Relaxed structures: P21/m HfTe3(001) on P-3m1 BaMg2P2(0001)

6 cells of HfTe3(001) on 8 of BaMg2P2(0001), with [010] along [1-100]; the film is strained by −1.7% and −4.2% in the plane and +2.5% along its normal. The learned potential PET-MAD placed the film on the substrate, for up to three pairs of terminations. DFT then relaxed up to 6 Å on each side of the interface, with the rest of the substrate held and the rest of the film rigid, and the same atoms of each slab alone.

The interface (24 Ba, 24 Hf, 48 Mg, 48 P and 72 Te atoms), relaxed in r2SCAN+rVV10:
216
Lattice="0 7.5345 0 -17.4001 0 0 0 0 53.76" pbc="T T F"
Mg -15.231 1.257 6.501
Mg -10.881 1.257 6.501
Mg -6.531 1.257 6.501
Mg -2.181 1.257 6.501
Mg -13.056 5.025 6.501
Mg -8.706 5.025 6.501
Mg -4.356 5.025 6.501
Mg -0.006 5.025 6.501
P -13.054 2.511 7.053
P -8.704 2.511 7.053
P -4.354 2.511 7.053
P -0.004 2.511 7.053
P -15.229 6.279 7.053
P -10.879 6.279 7.053
P -6.529 6.279 7.053
P -2.179 6.279 7.053
Ba -13.049 0.003 9.233
Ba -8.699 0.003 9.233
Ba -4.349 0.003 9.233
Ba 0.001 0.003 9.233
Ba -15.224 3.77 9.233
Ba -10.874 3.77 9.233
Ba -6.524 3.77 9.233
Ba -2.174 3.77 9.233
P -15.225 1.256 11.319
P -10.875 1.256 11.319
P -6.525 1.256 11.319
P -2.175 1.256 11.319
P -13.05 5.023 11.319
P -8.7 5.023 11.319
P -4.35 5.023 11.319
P 0 5.023 11.319
Mg -13.05 2.511 12.078
Mg -8.7 2.511 12.078
Mg -4.35 2.511 12.078
Mg 0 2.511 12.078
Mg -15.225 6.279 12.078
Mg -10.875 6.279 12.078
Mg -6.525 6.279 12.078
Mg -2.175 6.279 12.078
Mg -15.225 1.256 13.935
Mg -10.875 1.256 13.935
Mg -6.525 1.256 13.935
Mg -2.175 1.256 13.935
Mg -13.05 5.023 13.935
Mg -8.7 5.023 13.935
Mg -4.35 5.023 13.935
Mg 0 5.023 13.935
P -13.05 2.511 14.694
P -8.7 2.511 14.694
P -4.35 2.511 14.694
P 0 2.511 14.694
P -15.225 6.279 14.694
P -10.875 6.279 14.694
P -6.525 6.279 14.694
P -2.175 6.279 14.694
Ba -13.05 0 16.795
Ba -8.7 0 16.795
Ba -4.35 0 16.795
Ba 0 0 16.795
Ba -15.225 3.767 16.795
Ba -10.875 3.767 16.795
Ba -6.525 3.767 16.795
Ba -2.175 3.767 16.795
P -15.225 1.256 18.897
P -10.875 1.256 18.897
P -6.525 1.256 18.897
P -2.175 1.256 18.897
P -13.05 5.023 18.897
P -8.7 5.023 18.897
P -4.35 5.023 18.897
P 0 5.023 18.897
Mg -13.05 2.511 19.656
Mg -8.7 2.511 19.656
Mg -4.35 2.511 19.656
Mg 0 2.511 19.656
Mg -15.225 6.279 19.656
Mg -10.875 6.279 19.656
Mg -6.525 6.279 19.656
Mg -2.175 6.279 19.656
Mg -15.225 1.256 21.513
Mg -10.875 1.256 21.513
Mg -6.525 1.256 21.513
Mg -2.175 1.256 21.513
Mg -13.05 5.023 21.513
Mg -8.7 5.023 21.513
Mg -4.35 5.023 21.513
Mg 0 5.023 21.513
P -13.05 2.511 22.272
P -8.7 2.511 22.272
P -4.35 2.511 22.272
P 0 2.511 22.272
P -15.225 6.279 22.272
P -10.875 6.279 22.272
P -6.525 6.279 22.272
P -2.175 6.279 22.272
Ba -8.701 0.005 24.412
Ba -4.348 0.005 24.412
Ba -15.225 3.779 24.41
Ba -10.875 3.764 24.41
Ba -6.524 3.765 24.404
Ba -2.174 3.765 24.41
Ba -13.048 7.531 24.406
Ba -0.001 7.53 24.406
P -15.224 1.24 26.427
P -6.524 1.244 26.485
P -10.882 1.252 26.502
P -2.165 1.252 26.502
P -13.048 5.016 26.496
P -8.692 5.012 26.457
P -4.356 5.013 26.457
P 0.001 5.016 26.496
Mg -17.364 2.507 27.182
Mg -13.083 2.506 27.181
Mg -8.697 2.518 27.207
Mg -4.35 2.518 27.206
Mg -15.224 6.301 27.233
Mg -10.855 6.268 27.183
Mg -6.524 6.282 27.197
Mg -2.192 6.269 27.184
Te -16.642 2.777 30.108
Te -13.782 2.775 30.109
Te -7.971 2.789 30.114
Te -5.051 2.79 30.112
Te -10.849 6.548 30.125
Te -2.173 6.547 30.127
Te -16.647 6.559 30.12
Te -13.775 6.559 30.123
Te -7.987 6.552 30.129
Te -5.035 6.554 30.128
Te -10.84 2.794 30.161
Te -2.184 2.792 30.164
Hf -15.212 0.891 31.84
Hf -9.409 0.908 31.841
Hf -3.614 0.907 31.841
Hf -15.212 4.678 31.826
Hf -9.403 4.666 31.847
Hf -3.62 4.667 31.847
Te -12.314 0.899 33.009
Te -6.513 0.904 33.01
Te -0.709 0.899 33.008
Te -12.314 4.669 33.009
Te -6.512 4.667 33.007
Te -0.71 4.669 33.01
Te -15.211 2.788 34.045
Te -9.405 2.785 34.059
Te -3.617 2.785 34.059
Te -15.211 6.549 34.051
Te -9.415 6.556 34.056
Te -3.606 6.556 34.056
Hf -12.31 2.785 35.229
Hf -6.51 2.785 35.229
Hf -0.71 2.785 35.229
Hf -12.31 6.553 35.229
Hf -6.51 6.553 35.229
Hf -0.71 6.553 35.229
Te -16.682 0.864 36.931
Te -10.882 0.864 36.931
Te -5.082 0.864 36.931
Te -16.682 4.631 36.931
Te -10.882 4.631 36.931
Te -5.082 4.631 36.931
Te -13.725 0.944 36.957
Te -7.925 0.944 36.957
Te -2.125 0.944 36.957
Te -13.725 4.711 36.957
Te -7.925 4.711 36.957
Te -2.125 4.711 36.957
Te -15.193 2.76 40.397
Te -12.229 2.811 40.434
Te -9.393 2.76 40.397
Te -6.429 2.811 40.434
Te -3.593 2.76 40.397
Te -0.629 2.811 40.434
Te -15.193 6.527 40.397
Te -9.393 6.527 40.397
Te -3.593 6.527 40.397
Te -12.229 6.578 40.434
Te -6.429 6.578 40.434
Te -0.629 6.578 40.434
Hf -16.601 0.899 42.132
Hf -10.801 0.899 42.132
Hf -5.001 0.899 42.132
Hf -16.601 4.666 42.132
Hf -10.801 4.666 42.132
Hf -5.001 4.666 42.132
Te -13.701 0.905 43.32
Te -7.901 0.905 43.32
Te -2.101 0.905 43.32
Te -13.701 4.672 43.32
Te -7.901 4.672 43.32
Te -2.101 4.672 43.32
Te -16.596 2.782 44.359
Te -10.796 2.782 44.359
Te -4.996 2.782 44.359
Te -16.596 6.549 44.359
Te -10.796 6.549 44.359
Te -4.996 6.549 44.359
Hf -13.701 2.786 45.548
Hf -7.901 2.786 45.548
Hf -2.101 2.786 45.548
Hf -13.701 6.553 45.548
Hf -7.901 6.553 45.548
Hf -2.101 6.553 45.548
Te -12.272 0.899 47.25
Te -6.472 0.899 47.25
Te -0.672 0.899 47.25
Te -12.272 4.666 47.25
Te -6.472 4.666 47.25
Te -0.672 4.666 47.25
Te -15.127 0.908 47.256
Te -9.327 0.908 47.256
Te -3.527 0.908 47.256
Te -15.127 4.675 47.256
Te -9.327 4.675 47.256
Te -3.527 4.675 47.256

The strained slab of P21/m HfTe3(001) alone (24 Hf and 72 Te atoms), relaxed in r2SCAN+rVV10:
96
Lattice="0 7.5345 0 -17.4001 0 0 0 0 30.24" pbc="T T F"
Te -16.603 2.788 6.532
Te -13.822 2.784 6.541
Te -10.804 2.788 6.533
Te -8.021 2.784 6.542
Te -5.003 2.787 6.533
Te -2.22 2.784 6.542
Te -16.603 6.555 6.532
Te -13.822 6.552 6.541
Te -10.804 6.555 6.533
Te -8.021 6.552 6.543
Te -5.003 6.555 6.533
Te -2.22 6.551 6.543
Hf -15.215 0.902 8.294
Hf -9.415 0.902 8.294
Hf -3.614 0.902 8.294
Hf -15.215 4.67 8.294
Hf -9.415 4.67 8.294
Hf -3.614 4.669 8.294
Te -12.315 0.903 9.442
Te -6.515 0.903 9.442
Te -0.715 0.903 9.442
Te -12.315 4.671 9.442
Te -6.515 4.671 9.442
Te -0.715 4.671 9.442
Te -15.214 2.786 10.499
Te -9.414 2.786 10.499
Te -3.614 2.786 10.499
Te -15.214 6.553 10.499
Te -9.414 6.553 10.499
Te -3.614 6.553 10.499
Hf -12.315 2.787 11.666
Hf -6.515 2.787 11.666
Hf -0.715 2.787 11.666
Hf -12.315 6.554 11.666
Hf -6.515 6.554 11.666
Hf -0.715 6.554 11.666
Te -16.686 0.865 13.368
Te -13.729 0.945 13.395
Te -10.886 0.865 13.368
Te -7.929 0.945 13.395
Te -5.086 0.865 13.368
Te -2.129 0.945 13.395
Te -16.686 4.632 13.368
Te -10.886 4.632 13.368
Te -5.086 4.632 13.368
Te -13.729 4.712 13.395
Te -7.929 4.712 13.395
Te -2.129 4.712 13.395
Te -15.198 2.761 16.834
Te -9.398 2.761 16.834
Te -3.598 2.761 16.834
Te -15.198 6.528 16.834
Te -9.398 6.528 16.834
Te -3.598 6.528 16.834
Te -12.233 2.812 16.871
Te -6.433 2.812 16.871
Te -0.633 2.812 16.871
Te -12.233 6.58 16.871
Te -6.433 6.58 16.871
Te -0.633 6.58 16.871
Hf -16.606 0.9 18.569
Hf -10.806 0.9 18.569
Hf -5.005 0.9 18.569
Hf -16.606 4.667 18.569
Hf -10.806 4.667 18.569
Hf -5.005 4.667 18.569
Te -13.705 0.906 19.758
Te -7.905 0.906 19.758
Te -2.105 0.906 19.758
Te -13.705 4.673 19.758
Te -7.905 4.673 19.758
Te -2.105 4.673 19.758
Te -16.601 2.783 20.797
Te -10.801 2.783 20.797
Te -5.001 2.783 20.797
Te -16.601 6.55 20.797
Te -10.801 6.55 20.797
Te -5.001 6.55 20.797
Hf -13.705 2.787 21.986
Hf -7.905 2.787 21.986
Hf -2.105 2.787 21.986
Hf -13.705 6.554 21.986
Hf -7.905 6.554 21.986
Hf -2.105 6.554 21.986
Te -15.132 0.909 23.694
Te -12.277 0.9 23.688
Te -9.332 0.909 23.694
Te -6.477 0.9 23.688
Te -3.532 0.909 23.694
Te -0.677 0.9 23.688
Te -15.132 4.676 23.694
Te -12.277 4.668 23.688
Te -9.332 4.676 23.694
Te -6.477 4.668 23.688
Te -3.532 4.676 23.694
Te -0.677 4.668 23.688
